Relaxed structures from a DFT study of the reaction SnCl4 → SnCl3* + Cl* on bare Ge(100), with buckled dimers (p(2×2))

They can include metastable forms and reference structures, such as a clean host or a free molecule. Learned potentials proposed many of the starting structures, and made any amorphous part.

A slab (Cl4Ge56H16Sn), relaxed in r2SCAN+rVV10 with the first 32 atoms held:
77
Lattice="11.3135 0 0 0 11.3135 0 0 0 27.5" pbc="T T F"
H 3.683 0.842 6.007
H 9.322 0.855 6
H 4.815 1.974 6.007
H 10.459 1.992 6
H 0.855 3.665 6
H 6.498 3.683 6.007
H 1.992 4.802 6
H 7.63 4.815 6.007
H 3.665 6.511 6
H 9.34 6.498 6.007
H 4.802 7.648 6
H 10.472 7.63 6.007
H 0.842 9.34 6.007
H 6.511 9.322 6
H 1.974 10.472 6.007
H 7.648 10.459 6
Ge 2.828 0 6.938
Ge 8.485 0 6.938
Ge 0 2.828 6.938
Ge 5.657 2.828 6.938
Ge 2.828 5.657 6.938
Ge 8.485 5.657 6.938
Ge 0 8.485 6.938
Ge 5.657 8.485 6.938
Ge 1.414 1.414 8.352
Ge 7.071 1.414 8.352
Ge 4.243 4.243 8.352
Ge 9.899 4.243 8.352
Ge 1.414 7.071 8.352
Ge 7.071 7.071 8.352
Ge 4.243 9.899 8.352
Ge 9.899 9.899 8.352
Ge 2.794 2.874 9.745
Ge 11.308 0.004 9.761
Ge 8.521 2.79 9.755
Ge 5.636 5.672 9.759
Ge 11.307 5.666 9.767
Ge 2.867 8.463 9.772
Ge 8.449 8.519 9.763
Ge 5.68 11.272 9.755
Ge 4.233 1.413 11.037
Ge 7.104 4.25 11.073
Ge 9.858 7.094 11.122
Ge 1.411 9.873 11.124
Ge 9.899 1.37 11.242
Ge 1.421 4.286 11.229
Ge 4.282 7.089 11.266
Ge 7.046 9.877 11.277
Ge 5.679 2.782 12.389
Ge 2.826 0.055 12.468
Ge 8.428 5.684 12.505
Ge 0.016 8.449 12.529
Ge 11.264 2.892 12.614
Ge 2.822 5.721 12.693
Ge 8.488 11.254 12.723
Ge 5.699 8.443 12.807
Ge 4.368 4.206 13.857
Ge 9.754 4.257 13.942
Ge 1.361 1.422 13.975
Ge 7.18 1.599 14.018
Ge 4.087 9.899 14.047
Ge 1.433 7.208 14.107
Ge 9.791 9.65 14.116
Ge 7.232 7.022 14.23
Ge 0.602 10.575 14.812
Ge 5.135 0.606 14.922
Ge 3.313 2.391 15.09
Ge 6.377 4.844 15.16
Ge 10.796 6.11 15.152
Ge 8.251 3.175 15.624
Ge 2.357 8.999 15.624
Ge 8.992 7.933 15.839
Cl 0.21 4.76 16.947
Cl 3.086 6.429 17.036
Sn 2.96 4.071 17.203
Cl 5.608 4.416 17.401
Cl 2.63 3.552 19.452

A slab (Cl4Ge56H16Sn), relaxed in r2SCAN+rVV10 with the first 32 atoms held:
77
Lattice="11.3135 0 0 0 11.3135 0 0 0 27.5" pbc="T T F"
H 3.683 0.842 6.007
H 9.322 0.855 6
H 4.815 1.974 6.007
H 10.459 1.992 6
H 0.855 3.665 6
H 6.498 3.683 6.007
H 1.992 4.802 6
H 7.63 4.815 6.007
H 3.665 6.511 6
H 9.34 6.498 6.007
H 4.802 7.648 6
H 10.472 7.63 6.007
H 0.842 9.34 6.007
H 6.511 9.322 6
H 1.974 10.472 6.007
H 7.648 10.459 6
Ge 2.828 0 6.938
Ge 8.485 0 6.938
Ge 0 2.828 6.938
Ge 5.657 2.828 6.938
Ge 2.828 5.657 6.938
Ge 8.485 5.657 6.938
Ge 0 8.485 6.938
Ge 5.657 8.485 6.938
Ge 1.414 1.414 8.352
Ge 7.071 1.414 8.352
Ge 4.243 4.243 8.352
Ge 9.899 4.243 8.352
Ge 1.414 7.071 8.352
Ge 7.071 7.071 8.352
Ge 4.243 9.899 8.352
Ge 9.899 9.899 8.352
Ge 11.304 0.016 9.765
Ge 8.505 2.816 9.764
Ge 2.797 2.859 9.77
Ge 0.028 5.629 9.77
Ge 5.629 5.684 9.77
Ge 2.859 8.454 9.77
Ge 8.465 8.497 9.765
Ge 5.666 11.297 9.765
Ge 4.226 1.418 11.095
Ge 7.07 4.254 11.094
Ge 9.901 7.059 11.094
Ge 1.43 9.896 11.095
Ge 9.926 1.438 11.235
Ge 7.046 9.877 11.235
Ge 1.427 4.257 11.279
Ge 4.233 7.06 11.278
Ge 5.626 2.857 12.455
Ge 8.484 5.658 12.483
Ge 0.029 8.456 12.455
Ge 2.83 11.311 12.486
Ge 8.486 0.001 12.647
Ge 0.009 2.838 12.764
Ge 2.828 5.658 12.825
Ge 5.648 8.476 12.765
Ge 7.009 1.48 13.928
Ge 9.966 9.839 13.927
Ge 1.595 1.442 14.052
Ge 4.353 4.173 14.102
Ge 9.921 4.419 14.053
Ge 7.054 6.901 14.053
Ge 1.323 7.163 14.104
Ge 4.067 9.873 14.056
Ge 5.012 0.628 15.086
Ge 7.85 3.481 15.09
Ge 9.122 7.84 15.092
Ge 0.653 10.685 15.088
Ge 3.288 2.43 15.65
Ge 6.065 5.22 15.678
Ge 10.912 6.103 15.666
Ge 2.381 8.888 15.668
Cl 11.032 0.04 17.19
Cl 8.527 2.547 17.191
Cl 8.449 8.768 17.192
Cl 5.942 11.278 17.192
Sn 8.486 0.005 18.045

A slab (Cl4Ge56H16Sn), relaxed in r2SCAN+rVV10 with the first 32 atoms held:
77
Lattice="11.3135 0 0 0 11.3135 0 0 0 27.5" pbc="T T F"
H 3.683 0.842 6.007
H 9.322 0.855 6
H 4.815 1.974 6.007
H 10.459 1.992 6
H 0.855 3.665 6
H 6.498 3.683 6.007
H 1.992 4.802 6
H 7.63 4.815 6.007
H 3.665 6.511 6
H 9.34 6.498 6.007
H 4.802 7.648 6
H 10.472 7.63 6.007
H 0.842 9.34 6.007
H 6.511 9.322 6
H 1.974 10.472 6.007
H 7.648 10.459 6
Ge 2.828 0 6.938
Ge 8.485 0 6.938
Ge 0 2.828 6.938
Ge 5.657 2.828 6.938
Ge 2.828 5.657 6.938
Ge 8.485 5.657 6.938
Ge 0 8.485 6.938
Ge 5.657 8.485 6.938
Ge 1.414 1.414 8.352
Ge 7.071 1.414 8.352
Ge 4.243 4.243 8.352
Ge 9.899 4.243 8.352
Ge 1.414 7.071 8.352
Ge 7.071 7.071 8.352
Ge 4.243 9.899 8.352
Ge 9.899 9.899 8.352
Ge 11.3 0.026 9.755
Ge 8.51 2.794 9.76
Ge 2.793 2.859 9.758
Ge 0.015 5.65 9.76
Ge 5.644 5.66 9.759
Ge 2.865 8.453 9.754
Ge 8.448 8.521 9.761
Ge 5.675 11.294 9.763
Ge 4.244 1.434 11.088
Ge 7.097 4.239 11.102
Ge 9.88 7.082 11.086
Ge 1.423 9.892 11.075
Ge 9.906 1.403 11.248
Ge 4.258 7.059 11.238
Ge 1.396 4.244 11.25
Ge 7.058 9.908 11.268
Ge 5.632 2.847 12.489
Ge 8.503 5.654 12.473
Ge 11.311 8.509 12.454
Ge 2.845 11.31 12.467
Ge 8.496 0.001 12.718
Ge 11.253 2.869 12.708
Ge 2.803 5.681 12.678
Ge 5.694 8.428 12.711
Ge 1.409 1.343 13.996
Ge 4.316 4.264 14.024
Ge 7.257 7.05 14.037
Ge 1.351 7.19 13.981
Ge 4.115 9.811 14.026
Ge 7.164 1.613 14.056
Ge 9.728 4.259 14.074
Ge 9.795 9.685 14.075
Ge 5.142 0.54 14.857
Ge 0.614 10.526 14.902
Ge 3.356 2.305 15.139
Ge 10.674 6.28 15.129
Ge 6.346 5.07 15.188
Ge 2.39 8.836 15.564
Ge 8.098 3.256 15.731
Ge 8.864 8.026 15.72
Sn 2.875 6.167 16.967
Cl 0.123 5.687 17.218
Cl 5.73 5.859 17.232
Cl 2.991 2.74 17.271
Cl 2.884 6.703 19.268

A slab (Cl4Ge56H16Sn), relaxed in r2SCAN+rVV10 with the first 32 atoms held:
77
Lattice="11.3135 0 0 0 11.3135 0 0 0 27.5" pbc="T T F"
H 3.683 0.842 6.007
H 9.322 0.855 6
H 4.815 1.974 6.007
H 10.459 1.992 6
H 0.855 3.665 6
H 6.498 3.683 6.007
H 1.992 4.802 6
H 7.63 4.815 6.007
H 3.665 6.511 6
H 9.34 6.498 6.007
H 4.802 7.648 6
H 10.472 7.63 6.007
H 0.842 9.34 6.007
H 6.511 9.322 6
H 1.974 10.472 6.007
H 7.648 10.459 6
Ge 2.828 0 6.938
Ge 8.485 0 6.938
Ge 0 2.828 6.938
Ge 5.657 2.828 6.938
Ge 2.828 5.657 6.938
Ge 8.485 5.657 6.938
Ge 0 8.485 6.938
Ge 5.657 8.485 6.938
Ge 1.414 1.414 8.352
Ge 7.071 1.414 8.352
Ge 4.243 4.243 8.352
Ge 9.899 4.243 8.352
Ge 1.414 7.071 8.352
Ge 7.071 7.071 8.352
Ge 4.243 9.899 8.352
Ge 9.899 9.899 8.352
Ge 2.851 8.454 9.745
Ge 11.293 0.015 9.759
Ge 8.528 2.794 9.759
Ge 2.797 2.858 9.766
Ge 0.02 5.634 9.764
Ge 5.658 5.667 9.764
Ge 8.447 8.52 9.756
Ge 5.665 11.307 9.762
Ge 4.23 1.424 11.104
Ge 7.095 4.216 11.103
Ge 9.893 7.09 11.076
Ge 1.437 9.897 11.08
Ge 4.238 7.057 11.223
Ge 9.91 1.407 11.259
Ge 1.391 4.234 11.271
Ge 7.07 9.929 11.251
Ge 11.267 8.536 12.447
Ge 2.778 0.044 12.48
Ge 5.633 2.848 12.486
Ge 8.494 5.692 12.48
Ge 8.474 0.022 12.727
Ge 2.859 5.633 12.692
Ge 5.617 8.507 12.656
Ge 0.029 2.776 12.75
Ge 9.694 4.112 14.048
Ge 7.055 7.013 13.987
Ge 1.388 7.163 13.953
Ge 4.141 9.952 14.022
Ge 10.093 10.002 14.047
Ge 1.468 1.292 14.13
Ge 7.086 1.586 14.07
Ge 4.222 4.089 14.066
Ge 10.678 6.177 14.82
Ge 4.918 0.795 14.851
Ge 9.002 8.037 15.06
Ge 6.245 4.995 15.15
Ge 2.101 9.184 15.201
Ge 3.185 2.41 15.626
Ge 8.04 3.237 15.731
Ge 0.358 10.992 15.745
Sn 5.651 8.391 17.054
Cl 2.851 8.332 17.201
Cl 5.585 5.757 17.273
Cl 8.605 8.241 17.266
Cl 5.666 8.675 19.399

A slab (Cl4Ge56H16Sn), relaxed in r2SCAN+rVV10 with the first 32 atoms held:
77
Lattice="11.3135 0 0 0 11.3135 0 0 0 27.5" pbc="T T F"
H 3.683 0.842 6.007
H 9.322 0.855 6
H 4.815 1.974 6.007
H 10.459 1.992 6
H 0.855 3.665 6
H 6.498 3.683 6.007
H 1.992 4.802 6
H 7.63 4.815 6.007
H 3.665 6.511 6
H 9.34 6.498 6.007
H 4.802 7.648 6
H 10.472 7.63 6.007
H 0.842 9.34 6.007
H 6.511 9.322 6
H 1.974 10.472 6.007
H 7.648 10.459 6
Ge 2.828 0 6.938
Ge 8.485 0 6.938
Ge 0 2.828 6.938
Ge 5.657 2.828 6.938
Ge 2.828 5.657 6.938
Ge 8.485 5.657 6.938
Ge 0 8.485 6.938
Ge 5.657 8.485 6.938
Ge 1.414 1.414 8.352
Ge 7.071 1.414 8.352
Ge 4.243 4.243 8.352
Ge 9.899 4.243 8.352
Ge 1.414 7.071 8.352
Ge 7.071 7.071 8.352
Ge 4.243 9.899 8.352
Ge 9.899 9.899 8.352
Ge 11.305 0.014 9.752
Ge 8.503 2.817 9.752
Ge 2.797 2.857 9.763
Ge 0.025 5.628 9.765
Ge 5.63 5.686 9.757
Ge 2.86 8.455 9.757
Ge 8.465 8.501 9.763
Ge 5.671 11.294 9.763
Ge 4.225 1.416 11.093
Ge 7.07 4.257 11.086
Ge 9.898 7.056 11.096
Ge 1.428 9.894 11.086
Ge 9.922 1.434 11.216
Ge 7.045 9.874 11.247
Ge 1.431 4.262 11.277
Ge 4.235 7.061 11.261
Ge 5.62 2.861 12.444
Ge 0.035 8.446 12.447
Ge 8.468 5.672 12.487
Ge 2.846 11.294 12.484
Ge 8.497 0.01 12.617
Ge 0.002 2.832 12.707
Ge 5.64 8.467 12.731
Ge 2.836 5.665 12.767
Ge 7.035 1.501 13.91
Ge 9.986 9.86 13.911
Ge 1.499 1.364 14.026
Ge 9.854 4.33 14.03
Ge 4.425 4.27 14.079
Ge 7.002 6.879 14.061
Ge 1.439 7.247 14.084
Ge 4.05 9.828 14.061
Ge 5.104 0.518 15.017
Ge 9.01 7.924 15.012
Ge 7.81 3.485 15.12
Ge 0.658 10.634 15.122
Ge 3.381 2.358 15.263
Ge 10.848 6.203 15.285
Ge 6.043 5.26 15.749
Ge 2.433 8.868 15.75
Cl 11.025 0.048 17.208
Cl 8.536 2.534 17.204
Cl 8.47 8.764 17.183
Cl 5.93 11.304 17.19
Sn 8.491 0.001 18.056

A slab (Cl4Ge56H16Sn), relaxed in r2SCAN+rVV10 with the first 32 atoms held:
77
Lattice="11.3135 0 0 0 11.3135 0 0 0 27.5" pbc="T T F"
H 3.683 0.842 6.007
H 9.322 0.855 6
H 4.815 1.974 6.007
H 10.459 1.992 6
H 0.855 3.665 6
H 6.498 3.683 6.007
H 1.992 4.802 6
H 7.63 4.815 6.007
H 3.665 6.511 6
H 9.34 6.498 6.007
H 4.802 7.648 6
H 10.472 7.63 6.007
H 0.842 9.34 6.007
H 6.511 9.322 6
H 1.974 10.472 6.007
H 7.648 10.459 6
Ge 2.828 0 6.938
Ge 8.485 0 6.938
Ge 0 2.828 6.938
Ge 5.657 2.828 6.938
Ge 2.828 5.657 6.938
Ge 8.485 5.657 6.938
Ge 0 8.485 6.938
Ge 5.657 8.485 6.938
Ge 1.414 1.414 8.352
Ge 7.071 1.414 8.352
Ge 4.243 4.243 8.352
Ge 9.899 4.243 8.352
Ge 1.414 7.071 8.352
Ge 7.071 7.071 8.352
Ge 4.243 9.899 8.352
Ge 9.899 9.899 8.352
Ge 2.793 2.865 9.745
Ge 0.007 0.001 9.77
Ge 8.515 2.8 9.759
Ge 0.008 5.644 9.758
Ge 5.624 5.697 9.756
Ge 2.862 8.458 9.775
Ge 8.451 8.505 9.756
Ge 5.675 11.289 9.753
Ge 4.209 1.402 11.056
Ge 7.07 4.26 11.06
Ge 9.897 7.091 11.099
Ge 1.437 9.883 11.138
Ge 9.914 1.397 11.238
Ge 1.42 4.27 11.237
Ge 7.049 9.88 11.246
Ge 4.252 7.076 11.289
Ge 5.606 2.861 12.38
Ge 8.451 5.674 12.471
Ge 0.021 8.459 12.512
Ge 2.869 11.308 12.524
Ge 0.054 2.791 12.665
Ge 2.804 5.679 12.733
Ge 8.535 11.237 12.664
Ge 5.666 8.495 12.773
Ge 6.961 1.409 13.836
Ge 9.984 4.387 13.931
Ge 4.158 4.041 13.993
Ge 1.58 1.45 14.077
Ge 7.29 7.148 14.101
Ge 1.408 7.213 14.104
Ge 9.872 9.71 14.097
Ge 4.114 9.89 14.146
Ge 7.968 3.382 14.816
Ge 0.71 10.608 14.831
Ge 6.145 5.124 14.954
Ge 4.954 0.733 15.1
Ge 10.728 6.314 15.278
Ge 3.192 2.492 15.721
Ge 2.377 8.924 15.682
Ge 8.913 8.08 15.791
Cl 11.257 5.378 17.213
Cl 6.008 0.81 17.42
Sn 7.483 2.868 17.443
Cl 5.857 4.83 17.405
Cl 7.921 2.83 19.728

A slab (Cl4Ge56H16Sn), relaxed in r2SCAN+rVV10 with the first 32 atoms held:
77
Lattice="11.3135 0 0 0 11.3135 0 0 0 27.5" pbc="T T F"
H 3.683 0.842 6.007
H 9.322 0.855 6
H 4.815 1.974 6.007
H 10.459 1.992 6
H 0.855 3.665 6
H 6.498 3.683 6.007
H 1.992 4.802 6
H 7.63 4.815 6.007
H 3.665 6.511 6
H 9.34 6.498 6.007
H 4.802 7.649 6
H 10.472 7.63 6.007
H 0.842 9.34 6.007
H 6.511 9.322 6
H 1.974 10.472 6.007
H 7.649 10.459 6
Ge 2.828 0 6.938
Ge 8.485 0 6.938
Ge 0 2.828 6.938
Ge 5.657 2.828 6.938
Ge 2.828 5.657 6.938
Ge 8.485 5.657 6.938
Ge 0 8.485 6.938
Ge 5.657 8.485 6.938
Ge 1.414 1.414 8.352
Ge 7.071 1.414 8.352
Ge 4.243 4.243 8.352
Ge 9.899 4.243 8.352
Ge 1.414 7.071 8.352
Ge 7.071 7.071 8.352
Ge 4.243 9.899 8.352
Ge 9.899 9.899 8.352
Ge 11.307 0.011 9.763
Ge 8.514 2.794 9.759
Ge 2.81 2.86 9.766
Ge 0.029 5.63 9.752
Ge 5.619 5.693 9.755
Ge 2.847 8.459 9.772
Ge 8.455 8.503 9.756
Ge 5.673 11.304 9.755
Ge 4.231 1.407 11.106
Ge 7.055 4.238 11.054
Ge 9.921 7.08 11.075
Ge 1.419 9.899 11.119
Ge 9.92 1.409 11.249
Ge 7.048 9.894 11.229
Ge 1.425 4.261 11.256
Ge 4.226 7.06 11.277
Ge 8.476 5.642 12.408
Ge 5.616 2.898 12.469
Ge 0.007 8.473 12.493
Ge 2.852 11.287 12.515
Ge 0.064 2.787 12.698
Ge 5.635 8.508 12.703
Ge 8.511 11.272 12.664
Ge 2.8 5.663 12.764
Ge 6.962 1.383 13.94
Ge 7.231 7.087 13.922
Ge 9.943 4.349 13.971
Ge 1.61 1.443 14.104
Ge 4.152 4.055 14.093
Ge 1.397 7.244 14.086
Ge 9.884 9.767 14.068
Ge 4.107 9.888 14.098
Ge 7.879 3.43 14.794
Ge 0.731 10.608 14.865
Ge 6.116 5.203 15.039
Ge 4.994 0.612 15.209
Ge 10.737 6.306 15.267
Ge 8.858 8.037 15.549
Ge 2.406 8.908 15.683
Ge 3.236 2.423 15.796
Sn 6.449 8.503 17.076
Cl 6.005 0.057 17.182
Cl 0.003 5.526 17.224
Cl 6.103 5.561 17.264
Cl 7.263 8.57 19.297

A slab (Cl4Ge56H16Sn), relaxed in r2SCAN+rVV10 with the first 32 atoms held:
77
Lattice="11.3135 0 0 0 11.3135 0 0 0 27.5" pbc="T T F"
H 3.683 0.842 6.007
H 9.322 0.855 6
H 4.815 1.974 6.007
H 10.459 1.992 6
H 0.855 3.665 6
H 6.498 3.683 6.007
H 1.992 4.802 6
H 7.63 4.815 6.007
H 3.665 6.511 6
H 9.34 6.498 6.007
H 4.802 7.648 6
H 10.472 7.63 6.007
H 0.842 9.34 6.007
H 6.511 9.322 6
H 1.974 10.472 6.007
H 7.648 10.459 6
Ge 2.828 0 6.938
Ge 8.485 0 6.938
Ge 0 2.828 6.938
Ge 5.657 2.828 6.938
Ge 2.828 5.657 6.938
Ge 8.485 5.657 6.938
Ge 0 8.485 6.938
Ge 5.657 8.485 6.938
Ge 1.414 1.414 8.352
Ge 7.071 1.414 8.352
Ge 4.243 4.243 8.352
Ge 9.899 4.243 8.352
Ge 1.414 7.071 8.352
Ge 7.071 7.071 8.352
Ge 4.243 9.899 8.352
Ge 9.899 9.899 8.352
Ge 11.305 0.014 9.759
Ge 8.502 2.817 9.759
Ge 2.803 2.859 9.774
Ge 0.027 5.634 9.774
Ge 5.63 5.679 9.774
Ge 2.853 8.455 9.774
Ge 8.468 8.496 9.76
Ge 5.665 11.299 9.759
Ge 4.237 1.416 11.104
Ge 7.073 4.246 11.104
Ge 9.898 7.068 11.104
Ge 1.42 9.898 11.104
Ge 9.931 1.443 11.218
Ge 7.04 9.871 11.218
Ge 1.425 4.256 11.279
Ge 4.235 7.061 11.278
Ge 5.632 2.854 12.483
Ge 8.484 5.658 12.48
Ge 0.025 8.46 12.483
Ge 2.83 11.312 12.48
Ge 8.485 0.001 12.605
Ge 0.005 2.834 12.759
Ge 2.829 5.657 12.817
Ge 5.651 8.48 12.762
Ge 1.594 1.439 14.041
Ge 7.025 1.465 13.971
Ge 9.924 4.422 14.042
Ge 7.048 6.894 14.044
Ge 4.068 9.879 14.045
Ge 9.949 9.853 13.969
Ge 4.335 4.165 14.122
Ge 1.341 7.167 14.122
Ge 4.986 0.613 15.148
Ge 7.874 3.506 15.147
Ge 9.098 7.813 15.145
Ge 0.677 10.702 15.146
Ge 3.263 2.433 15.66
Ge 6.056 5.23 15.672
Ge 10.92 6.092 15.655
Ge 2.404 8.885 15.672
Sn 8.491 0.002 16.321
Cl 11.144 0.058 17.208
Cl 8.548 2.659 17.206
Cl 8.438 8.656 17.21
Cl 5.829 11.261 17.209

A slab (Cl4Ge56H16Sn, net moment 2 μB), relaxed in r2SCAN+rVV10 with the first 32 atoms held:
77
Lattice="11.3135 0 0 0 11.3135 0 0 0 27.5" pbc="T T F"
H 3.683 0.842 6.007
H 9.322 0.855 6
H 4.815 1.974 6.007
H 10.459 1.992 6
H 0.855 3.665 6
H 6.498 3.683 6.007
H 1.992 4.802 6
H 7.63 4.815 6.007
H 3.665 6.511 6
H 9.34 6.498 6.007
H 4.802 7.648 6
H 10.472 7.63 6.007
H 0.842 9.34 6.007
H 6.511 9.322 6
H 1.974 10.472 6.007
H 7.648 10.459 6
Ge 2.828 0 6.938
Ge 8.485 0 6.938
Ge 0 2.828 6.938
Ge 5.657 2.828 6.938
Ge 2.828 5.657 6.938
Ge 8.485 5.657 6.938
Ge 0 8.485 6.938
Ge 5.657 8.485 6.938
Ge 1.414 1.414 8.352
Ge 7.071 1.414 8.352
Ge 4.243 4.243 8.352
Ge 9.899 4.243 8.352
Ge 1.414 7.071 8.352
Ge 7.071 7.071 8.352
Ge 4.243 9.899 8.352
Ge 9.899 9.899 8.352
Ge 11.304 0.013 9.747
Ge 8.501 2.816 9.747
Ge 2.803 2.856 9.769
Ge 0.025 5.634 9.769
Ge 5.63 5.681 9.761
Ge 2.855 8.455 9.761
Ge 8.466 8.501 9.758
Ge 5.67 11.297 9.757
Ge 4.237 1.413 11.104
Ge 7.073 4.246 11.091
Ge 9.895 7.068 11.104
Ge 1.42 9.898 11.092
Ge 9.923 1.435 11.204
Ge 7.037 9.869 11.233
Ge 1.428 4.259 11.276
Ge 4.238 7.064 11.263
Ge 5.625 2.861 12.472
Ge 8.464 5.673 12.477
Ge 0.032 8.452 12.473
Ge 2.844 11.293 12.477
Ge 8.491 0.007 12.584
Ge 11.311 2.828 12.704
Ge 5.643 8.472 12.73
Ge 2.835 5.664 12.761
Ge 1.503 1.363 14.012
Ge 7.043 1.484 13.96
Ge 9.849 4.334 14.014
Ge 9.967 9.872 13.96
Ge 4.42 4.276 14.099
Ge 7.007 6.876 14.051
Ge 1.446 7.248 14.1
Ge 4.047 9.834 14.051
Ge 5.069 0.509 15.076
Ge 8.993 7.898 15.075
Ge 7.829 3.514 15.174
Ge 0.683 10.657 15.174
Ge 3.364 2.367 15.266
Ge 10.851 6.193 15.27
Ge 6.037 5.282 15.752
Ge 2.451 8.866 15.753
Sn 8.531 0.048 16.318
Cl 11.145 0.09 17.221
Cl 8.573 2.661 17.222
Cl 8.477 8.64 17.198
Cl 5.811 11.31 17.2

A slab (Ge56H16), relaxed in r2SCAN+rVV10 with the first 32 atoms held:
72
Lattice="11.3135 0 0 0 11.3135 0 0 0 27.5" pbc="T T F"
H 3.683 0.842 6.007
H 9.322 0.855 6
H 4.815 1.974 6.007
H 10.459 1.992 6
H 0.855 3.665 6
H 6.498 3.683 6.007
H 1.992 4.802 6
H 7.63 4.815 6.007
H 3.665 6.511 6
H 9.34 6.498 6.007
H 4.802 7.648 6
H 10.472 7.63 6.007
H 0.842 9.34 6.007
H 6.511 9.322 6
H 1.974 10.472 6.007
H 7.648 10.459 6
Ge 2.828 0 6.938
Ge 8.485 0 6.938
Ge 0 2.828 6.938
Ge 5.657 2.828 6.938
Ge 2.828 5.657 6.938
Ge 8.485 5.657 6.938
Ge 0 8.485 6.938
Ge 5.657 8.485 6.938
Ge 1.414 1.414 8.352
Ge 7.071 1.414 8.352
Ge 4.243 4.243 8.352
Ge 9.899 4.243 8.352
Ge 1.414 7.071 8.352
Ge 7.071 7.071 8.352
Ge 4.243 9.899 8.352
Ge 9.899 9.899 8.352
Ge 11.3 0.02 9.758
Ge 8.508 2.812 9.758
Ge 2.797 2.863 9.762
Ge 0.032 5.628 9.762
Ge 5.624 5.687 9.761
Ge 2.861 8.449 9.761
Ge 8.463 8.5 9.759
Ge 5.669 11.294 9.759
Ge 4.238 1.426 11.087
Ge 7.064 4.248 11.082
Ge 9.908 7.068 11.087
Ge 1.422 9.889 11.082
Ge 9.918 1.43 11.242
Ge 7.054 9.884 11.241
Ge 1.433 4.264 11.278
Ge 4.226 7.051 11.281
Ge 5.611 2.881 12.466
Ge 8.483 5.657 12.478
Ge 0.053 8.437 12.466
Ge 2.83 11.31 12.476
Ge 8.486 0 12.649
Ge 0.006 2.834 12.718
Ge 5.655 8.482 12.72
Ge 2.829 5.656 12.792
Ge 7.03 1.457 14.023
Ge 9.942 9.857 14.022
Ge 1.575 1.465 14.069
Ge 4.328 4.166 14.104
Ge 9.951 4.401 14.071
Ge 7.016 6.909 14.073
Ge 1.338 7.154 14.104
Ge 4.083 9.845 14.071
Ge 4.861 0.713 14.841
Ge 9.198 7.687 14.841
Ge 7.775 3.621 14.855
Ge 0.794 10.601 14.851
Ge 3.268 2.463 15.638
Ge 10.949 6.096 15.639
Ge 6.023 5.221 15.656
Ge 2.395 8.85 15.655
